Relaxed crystal structures

Ti2Bi (I41/acd), relaxed in r2SCAN:
{"group": "I4_1/acd", "origin": 2, "cell": {"a": 6.059, "c": 27.858}, "sites": [["Ti", "16f", 0.2322, 0.4822, 0.125], ["Ti", "16d", 0, 0.25, 0.5563], ["Bi", "16d", 0, 0.25, 0.4489]]}

Ti4SiBi2 (I4/mcm), relaxed in r2SCAN:
{"group": "I4/mcm", "cell": {"a": 10.535, "c": 4.922}, "sites": [["Ti", "16k", 0.083, 0.1986, 0], ["Si", "4a", 0, 0, 0.25], ["Bi", "8h", 0.1405, 0.6405, 0]]}
